Relaxed structures from a DFT study of these cases:
- C on Si's site with added H near the interface of SiO2 on the polar faces of 4H-SiC
- C on Si's site near the interface of SiO2 on the polar faces of 4H-SiC

They can include metastable forms and reference structures, such as a clean host or a free molecule. Learned potentials proposed many of the starting structures, and made any amorphous part.

A periodic cell (C92H9O63Si119, charge +1), relaxed in r2SCAN:
283
Lattice="11.0972 0 0 -0.4268 11.089 0 -0.8096 0.6209 25.9901" pbc="T T T"
C 4.048 4.646 0.508
C 4.922 1.644 0.65
C 3.153 7.634 0.624
C 7.946 1.054 0.735
C 0.957 5.311 0.727
C 6.143 6.875 0.701
C 8.261 9.038 0.703
C 10.835 0.123 0.767
C 1.874 2.391 0.757
C 9.998 3.062 0.786
C 7.019 3.902 0.78
C 9.169 6.078 0.814
C 0.167 8.3 0.804
C 5.288 9.827 0.778
C 2.304 10.568 0.759
Si 3.615 2.908 1.228
Si 2.738 5.864 1.166
Si 6.584 2.188 1.349
Si 5.724 5.143 1.291
Si 7.838 7.333 1.348
Si 4.859 8.096 1.323
Si 1.88 8.825 1.34
Si 7.018 10.336 1.259
Si 1.445 0.67 1.374
Si 0.592 3.587 1.375
Si 8.724 4.329 1.386
Si -0.24 6.596 1.431
Si 9.966 9.509 1.375
Si 4.019 11.053 1.357
Si 9.617 1.377 1.495
C 2.732 5.855 3.134
C 6.586 2.17 3.244
C 3.609 2.909 3.162
C 5.715 5.127 3.2
C 7.857 7.335 3.239
C 4.855 8.085 3.209
C 1.885 8.81 3.238
C 7.017 10.332 3.183
C 4.02 11.047 3.241
C 1.455 0.677 3.259
C 9.585 1.404 3.338
C 0.608 3.617 3.26
C 8.723 4.373 3.265
C -0.239 6.581 3.29
C 9.982 9.531 3.263
Si 3.171 1.19 3.85
Si 5.297 3.402 3.839
Si 2.33 4.134 3.814
Si 4.432 6.355 3.818
Si 6.564 8.596 3.815
Si 6.155 0.448 3.856
Si 0.199 1.903 3.914
Si 8.289 2.658 3.901
Si 10.436 4.851 3.879
Si 7.426 5.608 3.854
Si 1.471 7.078 3.861
Si 9.566 7.812 3.888
Si 3.585 9.319 3.86
Si 0.602 10.035 3.876
Si 8.708 10.764 3.893
C 5.304 3.4 5.745
C 2.338 4.131 5.733
C 4.436 6.359 5.73
C 6.546 8.607 5.707
C 6.154 0.45 5.755
C 3.171 1.185 5.758
C 0.194 1.901 5.794
C 8.299 2.675 5.807
C 10.448 4.845 5.761
C 7.436 5.619 5.762
C 1.45 7.069 5.785
C 9.561 7.81 5.787
C 3.574 9.318 5.76
C 0.601 10.036 5.774
C 8.707 10.77 5.78
Si 7.81 7.378 6.323
Si 1.473 0.671 6.398
Si 9.573 1.41 6.384
Si 6.581 2.17 6.382
Si 3.609 2.9 6.382
Si 0.646 3.622 6.372
Si 8.754 4.417 6.396
Si 5.719 5.127 6.357
Si 2.747 5.848 6.379
Si -0.27 6.549 6.396
Si 4.852 8.09 6.36
Si 1.875 8.8 6.394
Si 9.993 9.54 6.394
Si 6.99 10.309 6.384
Si 4.021 11.041 6.385
C 5.732 5.136 8.245
C 7.679 7.506 8.165
C 1.476 0.661 8.292
C 9.576 1.403 8.259
C 6.61 2.189 8.268
C 3.624 2.89 8.287
C 0.676 3.603 8.259
C 8.872 4.526 8.338
C 2.75 5.844 8.281
C -0.367 6.449 8.343
C 4.825 8.095 8.26
C 1.846 8.767 8.288
C 9.988 9.527 8.28
C 6.983 10.338 8.28
C 4.02 11.036 8.287
H 8.42 6.784 8.49
Si 7.869 0.951 8.92
Si 4.895 1.67 8.945
Si 1.935 2.378 8.931
Si 10.105 3.076 8.88
Si 7.023 3.924 8.874
Si 4.041 4.605 8.927
Si 1.091 5.285 8.943
Si 6.09 6.872 8.872
Si 3.155 7.572 8.921
Si 0.136 8.265 8.936
Si 8.256 9.114 8.883
Si 5.288 9.804 8.919
Si 2.314 10.51 8.921
Si -0.66 11.259 8.915
C 9.553 5.75 8.996
C 9.271 5.992 10.45
C 10.079 3.054 10.726
C 6.988 3.836 10.708
C 7.889 0.914 10.829
C 1.924 2.394 10.838
C 4.055 4.599 10.831
C 1.089 5.313 10.831
C 6.177 6.817 10.762
C 3.2 7.556 10.826
C 0.198 8.281 10.807
C 8.31 9.033 10.771
C 5.314 9.778 10.823
C 2.333 10.511 10.808
C -0.656 11.256 10.803
C 4.889 1.642 10.873
Si 8.743 4.294 11.087
Si 7.905 7.278 11.3
Si 1.483 0.661 11.423
Si 5.781 5.086 11.403
Si -0.211 6.541 11.383
Si 1.909 8.791 11.434
Si 10.021 9.533 11.405
Si 7.024 10.268 11.44
Si 9.601 1.395 11.47
Si 6.609 2.147 11.465
Si 3.615 2.89 11.516
Si 0.626 3.598 11.485
Si 2.792 5.832 11.474
Si 4.911 8.056 11.466
Si 4.028 10.989 11.487
C 8.768 4.352 12.806
C 7.942 7.245 13.206
C 1.489 0.666 13.277
C 5.831 5.075 13.276
C -0.273 6.516 13.271
C 1.89 8.785 13.303
C 10.029 9.55 13.267
C 7.034 10.268 13.322
C 9.597 1.441 13.441
C 6.635 2.169 13.391
C 0.582 3.612 13.425
C 2.8 5.847 13.374
C 4.935 8.042 13.399
C 4.032 10.97 13.405
C 3.599 2.911 13.475
Si 7.654 5.432 13.783
Si 9.615 7.802 13.825
Si 8.371 2.877 13.873
Si 10.216 4.784 13.854
Si 4.571 6.291 13.94
Si 1.433 7.06 13.899
Si 6.685 8.507 13.926
Si 0.63 10.035 13.901
Si 8.739 10.763 13.941
Si 6.182 0.415 13.975
Si 3.177 1.135 13.978
Si 0.239 1.86 14.013
Si 5.364 3.405 13.979
Si 3.572 9.205 14.045
Si 2.264 4.183 14.065
C 8.733 4.408 15.133
H 1.23 7.118 15.342
O 9.552 7.91 15.455
O 0.678 10.202 15.545
O 6.068 0.413 15.586
O 2.97 1.012 15.606
O 5.532 3.623 15.606
O 4.811 6.159 15.564
O 7.018 8.503 15.553
O 8.738 10.486 15.566
O 0.443 1.649 15.668
O 2 4.465 15.675
O 3.34 8.923 15.656
Si 8.501 8.967 16.122
Si 1.544 0.533 16.242
H 8.706 4.442 16.219
Si 5.201 4.91 16.539
H 10.418 1.745 17.135
Si 2.406 5.12 17.116
O 2.444 6.737 17.087
Si 3.086 8.231 17.124
Si 6.233 0.724 17.154
O 7.46 1.762 17.308
O 3.89 4.561 17.415
O 6.29 5.279 17.665
O 8.761 8.916 17.686
O 4.894 1.427 17.753
O 4.548 8.159 17.794
O 1.238 11.497 17.838
O 6.096 10.374 17.857
O 10.015 1.494 17.977
O 2.094 9.096 18.066
O 1.509 4.568 18.341
Si 8.605 2.135 18.39
O 8.733 3.758 18.501
Si 5.589 9.045 18.645
O 8.963 6.457 18.691
Si 8.4 7.959 18.937
O 6.788 8.04 19.046
Si 1.486 10.313 18.951
Si 4.57 2.197 19.15
O 3.011 2.595 19.284
Si 5.901 5.021 19.264
O 5.513 3.462 19.399
Si 8.719 5.054 19.479
O 0.066 10.011 19.647
Si 1.895 3.688 19.667
H 4.846 5.909 19.741
O 8.139 1.45 19.781
O 4.867 9.543 19.986
O 7.249 5.209 20.141
O 0.545 2.971 20.206
O 2.515 10.65 20.175
O 4.978 1.148 20.301
O 9.059 8.571 20.264
O 9.821 4.846 20.633
Si 4.067 10.749 20.679
Si 10.089 9.686 20.811
O 2.438 4.646 20.888
Si 8.659 1.158 21.279
Si -0.505 3.581 21.297
O 9.237 10.972 21.299
O 9.527 2.459 21.728
O 1.044 6.695 21.753
O -0.232 9.03 22.073
O 7.346 0.929 22.22
Si 1.646 5.245 22.178
O 4.522 10.653 22.232
O 0.411 4.209 22.501
Si 0.188 7.639 22.753
Si 5.615 11.524 23.071
O 9.955 6.803 23.2
O 2.522 5.517 23.515
O 5.204 1.572 23.826
O 1.131 7.918 24.047
O 8.814 4.476 24.104
O 4.109 3.711 24.234
O 9.748 2.046 24.323
O 5.072 6 24.317
O 3.924 8.193 24.272
O 6.668 8.257 24.281
O 2.371 10.125 24.333
O 8.7 10.385 24.338
O 6.151 10.667 24.322
O -0.014 11.254 24.337
O 2.61 1.596 24.375
Si 9.577 5.89 24.47
Si 3.671 5.186 24.608
Si 4.068 2.212 24.75
Si 5.31 7.525 24.819
Si 2.426 8.569 24.761
Si 7.306 9.68 24.837
Si 1.486 11.33 24.903
Si 9.618 11.639 24.888
Si 8.78 3.136 25.045
O 7.425 2.16 25.329
O -0.108 5.672 25.289
O 8.541 6.783 25.357
H 0.983 3.021 25.651
H 6.24 4.51 25.676
H -0.662 8.874 25.698
H 4.443 10.459 25.676

A periodic cell (C92H9O63Si119, charge +1), relaxed in r2SCAN:
283
Lattice="11.0972 0 0 -0.4268 11.089 0 -0.8096 0.6209 25.9901" pbc="T T T"
C 4.054 4.635 0.505
C 4.93 1.632 0.649
C 3.167 7.624 0.629
C 7.958 1.04 0.739
C 0.965 5.304 0.74
C 6.154 6.862 0.704
C 8.272 9.026 0.705
C 10.846 0.111 0.768
C 1.882 2.383 0.754
C 10.01 3.051 0.785
C 7.028 3.888 0.777
C 9.179 6.067 0.82
C 0.179 8.288 0.814
C 5.301 9.814 0.785
C 2.315 10.558 0.76
Si 3.623 2.897 1.226
Si 2.749 5.854 1.169
Si 6.592 2.173 1.347
Si 5.73 5.127 1.286
Si 7.848 7.321 1.347
Si 4.874 8.084 1.33
Si 1.895 8.816 1.342
Si 7.029 10.32 1.268
Si 1.458 0.662 1.371
Si 0.602 3.578 1.378
Si 8.733 4.314 1.383
Si -0.234 6.589 1.446
Si 9.978 9.5 1.373
Si 4.031 11.042 1.359
Si 9.629 1.367 1.493
C 2.739 5.845 3.132
C 6.595 2.15 3.241
C 3.616 2.897 3.159
C 5.72 5.108 3.191
C 7.869 7.317 3.247
C 4.876 8.069 3.222
C 1.904 8.8 3.239
C 7.031 10.307 3.2
C 4.034 11.033 3.244
C 1.468 0.671 3.255
C 9.598 1.394 3.333
C 0.615 3.611 3.26
C 8.732 4.357 3.259
C -0.241 6.583 3.32
C 9.995 9.524 3.274
Si 5.304 3.381 3.838
Si 2.338 4.123 3.819
Si 7.427 5.581 3.838
Si 4.441 6.337 3.822
Si 6.585 8.567 3.84
Si 6.17 0.428 3.863
Si 3.186 1.179 3.851
Si 0.21 1.897 3.916
Si 8.296 2.641 3.898
Si 10.438 4.838 3.89
Si 1.489 7.071 3.865
Si 9.558 7.82 3.868
Si 3.607 9.305 3.866
Si 0.629 10.033 3.867
Si 8.719 10.763 3.891
C 5.31 3.368 5.74
C 2.344 4.12 5.733
C 7.425 5.559 5.729
C 4.449 6.336 5.729
C 6.181 0.408 5.759
C 3.195 1.171 5.756
C 0.206 1.893 5.792
C 8.302 2.652 5.792
C 10.443 4.833 5.765
C 1.483 7.063 5.774
C 9.609 7.791 5.811
C 6.6 8.546 5.758
C 3.612 9.296 5.764
C 0.656 10.042 5.762
C 8.726 10.768 5.774
Si 1.502 0.685 6.407
Si 9.582 1.42 6.394
Si 6.591 2.137 6.385
Si 3.614 2.888 6.389
Si 0.647 3.618 6.383
Si 8.738 4.384 6.409
Si 5.706 5.089 6.363
Si 2.76 5.833 6.391
Si -0.2 6.513 6.412
Si 7.768 7.233 6.387
Si 4.877 8.055 6.382
Si 1.916 8.789 6.401
Si 10.07 9.657 6.392
Si 7.022 10.27 6.409
Si 4.044 11.022 6.395
H 9.337 8.007 6.87
C 5.71 5.109 8.24
C 1.485 0.673 8.29
C 9.573 1.43 8.259
C 6.605 2.143 8.262
C 3.615 2.884 8.285
C 0.649 3.627 8.256
C 8.773 4.546 8.301
C 2.724 5.845 8.283
C -0.401 6.533 8.305
C 7.998 7.197 8.287
C 4.915 8.049 8.269
C 1.896 8.775 8.281
C 10.019 9.559 8.264
C 7.03 10.255 8.289
C 4.042 11.016 8.288
Si 7.006 3.899 8.849
C 9.16 6.111 8.829
Si 7.884 0.919 8.924
Si 4.891 1.659 8.948
Si 1.915 2.403 8.934
Si 10.044 3.16 8.865
Si 4.014 4.607 8.928
Si 1.005 5.341 8.928
Si 6.193 6.8 8.906
Si 3.193 7.555 8.927
Si 0.167 8.285 8.909
Si 8.32 9.02 8.914
Si 5.316 9.777 8.929
Si 2.329 10.518 8.924
Si -0.66 11.298 8.919
C 9.156 6.103 10.455
C 10.056 3.094 10.714
C 6.976 3.848 10.688
C 7.881 0.923 10.824
C 1.909 2.411 10.834
C 4.035 4.61 10.827
C 1.051 5.339 10.82
C 6.162 6.825 10.784
C 3.192 7.567 10.823
C 0.189 8.302 10.783
C 8.305 9.046 10.789
C 5.312 9.782 10.825
C 2.327 10.524 10.805
C -0.666 11.279 10.798
C 4.88 1.65 10.868
Si 8.733 4.369 11.051
Si -0.277 6.556 11.339
Si 7.894 7.285 11.333
Si 1.475 0.678 11.42
Si 5.768 5.09 11.399
Si 1.895 8.8 11.424
Si 10.017 9.549 11.402
Si 7.023 10.281 11.442
Si 9.589 1.43 11.458
Si 6.604 2.165 11.453
Si 3.602 2.901 11.511
Si 0.603 3.622 11.468
Si 2.761 5.843 11.463
Si 4.901 8.059 11.469
Si 4.023 10.998 11.486
C 8.746 4.381 12.782
C -0.3 6.54 13.247
C 7.912 7.271 13.238
C 1.477 0.682 13.271
C 5.814 5.085 13.272
C 1.876 8.799 13.294
C 10.018 9.568 13.263
C 7.023 10.283 13.323
C 9.584 1.463 13.427
C 6.623 2.185 13.378
C 0.564 3.632 13.412
C 2.779 5.861 13.363
C 4.92 8.055 13.403
C 4.021 10.982 13.402
C 3.585 2.923 13.468
Si 8.36 2.903 13.85
Si 10.194 4.807 13.831
Si 7.637 5.451 13.779
Si 9.595 7.82 13.827
Si 4.552 6.302 13.932
Si 1.405 7.072 13.88
Si 6.669 8.525 13.944
Si 0.618 10.05 13.895
Si 8.728 10.784 13.934
Si 6.172 0.432 13.968
Si 3.165 1.149 13.972
Si 0.226 1.88 14.002
Si 5.351 3.417 13.972
Si 3.557 9.216 14.039
Si 2.246 4.197 14.054
C 8.719 4.419 15.116
H 1.206 7.125 15.325
O 9.543 7.939 15.458
O 0.669 10.216 15.539
O 6.058 0.439 15.58
O 2.958 1.028 15.601
O 5.517 3.629 15.601
O 4.792 6.166 15.558
O 7.001 8.543 15.573
O 8.733 10.514 15.562
O 0.43 1.663 15.66
O 1.991 4.474 15.667
O 3.323 8.938 15.651
Si 8.493 8.997 16.123
Si 1.532 0.548 16.233
H 8.696 4.446 16.202
Si 5.187 4.918 16.531
Si 6.222 0.742 17.148
H 10.402 1.752 17.116
Si 2.395 5.132 17.106
O 2.431 6.749 17.08
Si 3.074 8.242 17.116
O 7.447 1.78 17.313
O 3.878 4.573 17.413
O 6.279 5.287 17.656
O 8.76 8.944 17.689
O 4.883 1.442 17.752
O 4.536 8.173 17.788
O 1.226 11.508 17.832
O 6.084 10.392 17.85
O 10.008 1.513 17.967
O 2.084 9.105 18.063
O 1.5 4.58 18.335
Si 8.6 2.15 18.386
O 8.727 3.773 18.505
Si 5.58 9.059 18.632
O 8.958 6.477 18.692
Si 8.394 7.98 18.932
Si 1.479 10.326 18.943
O 6.782 8.057 19.035
Si 4.56 2.212 19.148
O 2.998 2.603 19.282
Si 5.889 5.037 19.254
O 5.498 3.479 19.403
Si 8.709 5.072 19.476
Si 1.885 3.7 19.658
H 4.836 5.928 19.731
O 0.064 10.022 19.65
O 8.144 1.46 19.781
O 4.864 9.556 19.979
O 7.236 5.227 20.134
O 0.533 2.989 20.203
O 2.51 10.663 20.168
O 4.971 1.164 20.302
O 9.048 8.588 20.265
O 9.806 4.863 20.638
Si 4.063 10.762 20.67
Si 10.086 9.696 20.811
O 2.432 4.654 20.883
Si 8.662 1.169 21.277
Si -0.516 3.598 21.293
O 9.243 10.986 21.308
O 9.522 2.473 21.734
O 1.049 6.705 21.757
O -0.238 9.034 22.076
O 7.35 0.932 22.221
Si 1.645 5.251 22.173
O 4.52 10.66 22.226
O 0.404 4.223 22.5
Si 0.19 7.646 22.754
Si 5.619 11.52 23.065
O 9.963 6.804 23.209
O 2.525 5.515 23.512
O 5.216 1.564 23.838
O 8.825 4.47 24.112
O 1.135 7.924 24.052
O 4.11 3.702 24.232
O 9.766 2.036 24.325
O 5.08 5.989 24.32
O 3.934 8.181 24.275
O 6.678 8.243 24.286
O 2.392 10.12 24.34
O 8.708 10.374 24.341
O 6.156 10.653 24.313
O -0.004 11.235 24.341
O 2.614 1.589 24.375
Si 9.587 5.887 24.475
Si 3.673 5.178 24.602
Si 4.073 2.204 24.749
Si 5.319 7.513 24.82
Si 2.437 8.562 24.762
Si 7.312 9.671 24.834
Si 1.498 11.32 24.903
Si 9.629 11.627 24.886
Si 8.793 3.125 25.044
O 7.443 2.139 25.332
O -0.101 5.677 25.301
O 8.551 6.779 25.365
H 0.99 3.016 25.649
H 6.248 4.493 25.672
H -0.651 8.855 25.708
H 4.461 10.445 25.682

A periodic cell (C92H9O63Si119, charge +2, net moment 1 μB), relaxed in r2SCAN:
283
Lattice="11.0972 0 0 -0.4268 11.089 0 -0.8096 0.6209 25.9901" pbc="T T T"
C 4.053 4.612 0.502
C 4.923 1.611 0.64
C 3.164 7.6 0.622
C 7.954 1.016 0.726
C 1.881 2.353 0.745
C 0.964 5.276 0.716
C 6.15 6.839 0.696
C 8.268 9.002 0.693
C 2.311 10.531 0.75
C 10.843 0.085 0.754
C 10.006 3.024 0.775
C 7.023 3.864 0.769
C 9.175 6.042 0.806
C 0.176 8.264 0.796
C 5.296 9.79 0.774
Si 3.62 2.873 1.217
Si 2.747 5.829 1.154
Si 6.587 2.148 1.331
Si 5.73 5.106 1.28
Si 7.845 7.297 1.338
Si 4.868 8.06 1.319
Si 1.889 8.791 1.329
Si 7.025 10.296 1.252
Si 4.025 11.017 1.346
Si 1.453 0.632 1.361
Si 0.601 3.55 1.357
Si 8.73 4.29 1.369
Si -0.233 6.56 1.417
Si 9.974 9.472 1.361
Si 9.627 1.337 1.478
C 2.742 5.816 3.124
C 6.587 2.125 3.23
C 3.614 2.87 3.155
C 0.618 3.574 3.244
C 5.722 5.087 3.193
C 7.865 7.293 3.235
C 4.866 8.046 3.213
C 1.893 8.774 3.23
C 7.023 10.286 3.184
C 4.026 11.007 3.235
C 1.461 0.636 3.251
C 9.594 1.358 3.323
C 8.728 4.328 3.253
C -0.23 6.542 3.281
C 9.99 9.489 3.255
Si 6.16 0.403 3.846
Si 3.177 1.15 3.839
Si 5.303 3.362 3.826
Si 2.337 4.096 3.801
Si 10.447 4.806 3.849
Si 7.431 5.568 3.839
Si 4.44 6.316 3.811
Si 1.486 7.042 3.836
Si 6.576 8.548 3.822
Si 0.206 1.862 3.898
Si 8.292 2.602 3.866
Si 9.571 7.773 3.875
Si 3.593 9.28 3.854
Si 0.608 9.996 3.866
Si 8.715 10.719 3.882
C 5.309 3.36 5.739
C 2.344 4.095 5.726
C 10.455 4.797 5.736
C 4.444 6.319 5.73
C 6.569 8.545 5.731
C 6.157 0.397 5.751
C 3.175 1.145 5.753
C 0.197 1.86 5.784
C 8.296 2.602 5.77
C 7.445 5.566 5.757
C 1.474 7.035 5.76
C 9.575 7.764 5.784
C 3.582 9.276 5.763
C 0.605 9.995 5.773
C 8.712 10.719 5.775
Si 8.752 4.33 6.298
Si -0.235 6.511 6.315
Si 1.477 0.631 6.388
Si 9.579 1.356 6.363
Si 6.578 2.119 6.36
Si 3.613 2.863 6.37
Si 0.655 3.581 6.355
Si 5.722 5.089 6.35
Si 2.756 5.81 6.373
Si 7.838 7.313 6.357
Si 4.862 8.047 6.367
Si 1.881 8.764 6.388
Si 9.997 9.496 6.392
Si 6.998 10.257 6.385
Si 4.022 11 6.379
C 9.576 1.353 8.247
C 8.889 4.422 8.249
C 5.725 5.115 8.25
C 7.72 7.429 8.226
C 1.473 0.628 8.288
C 6.606 2.149 8.253
C 3.623 2.862 8.279
C 0.683 3.564 8.254
C 2.744 5.815 8.284
C -0.348 6.378 8.28
C 4.83 8.06 8.272
C 1.834 8.728 8.291
C 9.978 9.489 8.289
C 6.984 10.29 8.287
C 4.014 11.001 8.286
C 9.553 5.653 8.57
H 8.457 6.703 8.702
Si 10.119 3.018 8.835
Si 6.995 3.888 8.835
Si 7.865 0.909 8.902
Si 4.884 1.638 8.93
Si 1.939 2.345 8.92
Si 4.03 4.582 8.921
Si 1.086 5.252 8.936
Si 6.101 6.849 8.906
Si 3.151 7.545 8.928
Si 0.114 8.23 8.938
Si 8.252 9.066 8.916
Si 5.283 9.774 8.924
Si 2.305 10.478 8.917
Si -0.661 11.218 8.906
C 10.062 3.033 10.706
C 6.959 3.814 10.69
C 7.872 0.901 10.819
C 1.911 2.389 10.828
C 4.034 4.598 10.827
C 1.051 5.325 10.842
C 6.154 6.83 10.804
C 3.18 7.558 10.837
C 0.167 8.259 10.821
C 8.287 9.027 10.815
C 5.297 9.777 10.834
C 2.314 10.504 10.808
C -0.666 11.239 10.802
C 4.866 1.633 10.866
Si 8.701 4.201 11.003
C 9.131 5.966 11.238
Si 1.473 0.66 11.419
Si 9.586 1.37 11.429
Si 6.584 2.124 11.422
Si 5.755 5.098 11.389
Si 1.888 8.788 11.442
Si 10.001 9.521 11.423
Si 3.599 2.895 11.511
Si 0.621 3.601 11.463
Si 2.771 5.841 11.48
Si -0.218 6.555 11.511
Si 7.843 7.318 11.474
Si 4.886 8.064 11.49
Si 7.002 10.264 11.455
Si 4.007 10.986 11.487
C 8.918 5.027 12.546
C 1.475 0.699 13.274
C 5.826 5.101 13.254
C 1.889 8.833 13.313
C 10.017 9.585 13.289
C 7.009 10.317 13.343
C 9.587 1.476 13.413
C 6.622 2.204 13.357
C 0.568 3.643 13.396
C 2.801 5.881 13.382
C -0.2 6.615 13.421
C 7.862 7.377 13.379
C 4.915 8.085 13.434
C 4.016 11.006 13.408
C 3.591 2.94 13.477
Si 7.616 5.542 13.728
Si 10.263 4.877 13.788
Si 8.311 2.731 13.908
Si 4.568 6.325 13.942
Si 9.601 7.864 13.923
Si 0.623 10.072 13.912
Si 8.719 10.782 13.946
Si 6.155 0.438 13.977
Si 3.163 1.168 13.985
Si 0.243 1.9 14.009
Si 5.353 3.45 13.972
Si 1.487 7.132 13.981
Si 6.634 8.594 14.043
Si 2.253 4.226 14.066
Si 3.557 9.246 14.065
C 8.702 4.33 14.858
H 1.382 7.224 15.425
O 9.516 8.007 15.544
O 6.056 0.502 15.582
O 2.953 1.048 15.61
O 5.583 3.651 15.587
O 4.825 6.169 15.558
O 0.662 10.241 15.552
O 8.736 10.581 15.576
O 0.432 1.69 15.658
O 1.958 4.517 15.667
O 6.962 8.666 15.668
O 3.329 8.971 15.673
H 8.642 4.246 15.946
Si 8.473 9.085 16.197
Si 1.529 0.567 16.254
Si 5.203 4.92 16.539
Si 2.404 5.14 17.12
O 2.488 6.754 17.132
Si 3.091 8.267 17.146
Si 6.236 0.79 17.16
H 10.454 1.838 17.171
O 7.484 1.813 17.282
O 3.88 4.533 17.37
O 6.281 5.3 17.664
O 1.646 0.436 17.846
O 4.909 1.509 17.752
O 4.563 8.214 17.786
O 8.766 9.046 17.754
O 6.092 10.443 17.86
O 10.026 1.551 17.987
O 2.087 9.127 18.075
O 1.506 4.583 18.337
Si 8.614 2.194 18.39
O 8.735 3.822 18.455
Si 5.594 9.102 18.643
O 8.967 6.528 18.674
Si 8.404 8.026 18.963
O 6.791 8.095 19.042
Si 1.476 10.341 18.966
Si 4.568 2.245 19.166
O 3.004 2.62 19.287
Si 5.904 5.069 19.273
O 5.497 3.518 19.431
Si 8.73 5.113 19.451
Si 1.887 3.711 19.672
H 4.853 5.972 19.73
O 0.062 10.029 19.664
O 8.137 1.507 19.774
O 4.862 9.585 19.98
O 7.264 5.26 20.125
O 0.538 2.994 20.207
O 2.51 10.691 20.178
O 4.981 1.182 20.298
O 9.049 8.601 20.309
O 9.834 4.885 20.598
Si 4.062 10.787 20.682
Si 10.088 9.719 20.839
O 2.433 4.675 20.883
Si 8.657 1.2 21.275
Si -0.513 3.62 21.288
O 9.246 11.022 21.297
O 9.508 2.511 21.724
O 1.046 6.727 21.752
O -0.24 9.055 22.101
O 7.347 0.947 22.212
Si 1.644 5.275 22.175
O 4.517 10.679 22.231
O 0.401 4.246 22.493
Si 0.179 7.651 22.76
Si 5.627 11.526 23.071
O 9.954 6.796 23.197
O 2.525 5.533 23.51
O 5.229 1.57 23.846
O 8.825 4.446 24.096
O 1.118 7.909 24.063
O 4.069 3.683 24.214
O 9.761 2.009 24.307
O 5.083 5.96 24.316
O 3.928 8.15 24.266
O 6.671 8.224 24.274
O 2.394 10.094 24.331
O 8.708 10.347 24.327
O 6.162 10.64 24.302
O -0.005 11.21 24.328
O 2.614 1.558 24.361
Si 9.585 5.865 24.458
Si 3.668 5.165 24.596
Si 4.062 2.188 24.741
Si 5.316 7.488 24.811
Si 2.434 8.537 24.758
Si 7.311 9.648 24.823
Si 1.496 11.292 24.891
Si 9.627 11.601 24.872
Si 8.793 3.101 25.03
O 7.443 2.117 25.321
O -0.101 5.64 25.278
O 8.547 6.751 25.351
H 0.996 2.98 25.639
H 6.242 4.474 25.664
H -0.652 8.839 25.69
H 4.453 10.42 25.671
